Relaxed point defects in PdZn (P4/mmm)

Each is one defect in a periodic cell, named by the atoms that it adds and removes. Nearby atoms may have rearranged, and its site needn't be the most stable one. Unless it was free, the lattice is the bulk crystal's, which may come from another functional.

One Zn vacancy (Pd32Zn31), relaxed in r2SCAN+rVV10:
63
Lattice="-5.7464 -5.7464 6.6565 -5.7464 5.7464 6.6565 -22.9858 0 13.313" pbc="T T T"
Pd -2.872 0 3.326
Zn -7.183 -1.437 4.992
Zn -4.31 1.437 4.992
Pd -8.619 -2.874 6.659
Pd -8.62 0 6.654
Zn -10.056 -4.31 8.321
Zn -10.056 -1.435 8.321
Zn -12.928 1.437 8.321
Zn -10.056 1.437 8.321
Zn -7.184 1.437 8.321
Zn -10.056 4.309 8.321
Pd -11.494 -2.874 9.982
Pd -8.619 -2.874 9.982
Pd -14.367 -0.001 9.982
Pd -11.493 0 9.988
Pd -11.493 2.873 9.988
Zn -12.935 -4.31 11.641
Zn -18.676 -1.437 11.649
Zn -15.803 -1.442 11.641
Zn -12.929 -1.437 11.649
Zn -15.803 1.437 11.649
Zn -18.681 1.437 11.657
Zn -12.924 1.437 11.657
Pd -20.113 -2.872 13.315
Pd -17.239 -2.874 13.31
Pd -14.366 -2.874 13.31
Pd -22.973 0.013 13.335
Pd -20.126 0.013 13.335
Pd -17.24 0 13.315
Pd -14.365 0 13.315
Pd -20.126 2.86 13.335
Pd -17.24 2.873 13.315
Zn -21.549 -4.31 14.977
Zn -24.416 -1.431 14.977
Zn -21.549 -1.4 14.977
Zn -18.682 -1.431 14.977
Zn -24.385 1.437 14.977
Zn -18.713 1.437 14.977
Zn -21.549 4.273 14.977
Zn -18.682 4.304 14.977
Pd -25.859 -2.874 16.644
Pd -22.985 -2.872 16.639
Pd -20.113 -2.872 16.639
Pd -22.973 0.013 16.619
Pd -20.126 0.013 16.619
Pd -17.24 0 16.639
Pd -22.973 2.86 16.619
Pd -20.126 2.86 16.619
Zn -27.296 -4.31 18.33
Zn -27.296 -1.442 18.313
Zn -24.422 -1.437 18.305
Zn -21.549 -1.431 18.298
Zn -24.417 1.437 18.298
Zn -21.549 1.437 18.281
Zn -27.296 4.315 18.313
Pd -28.719 -2.886 19.992
Pd -28.732 -0.001 19.972
Pd -25.859 -0.001 19.972
Pd -22.985 0 19.967
Pd -28.732 2.874 19.972
Zn -30.163 -1.443 21.634
Pd -31.606 0 23.301
Pd -28.732 -0.001 23.295
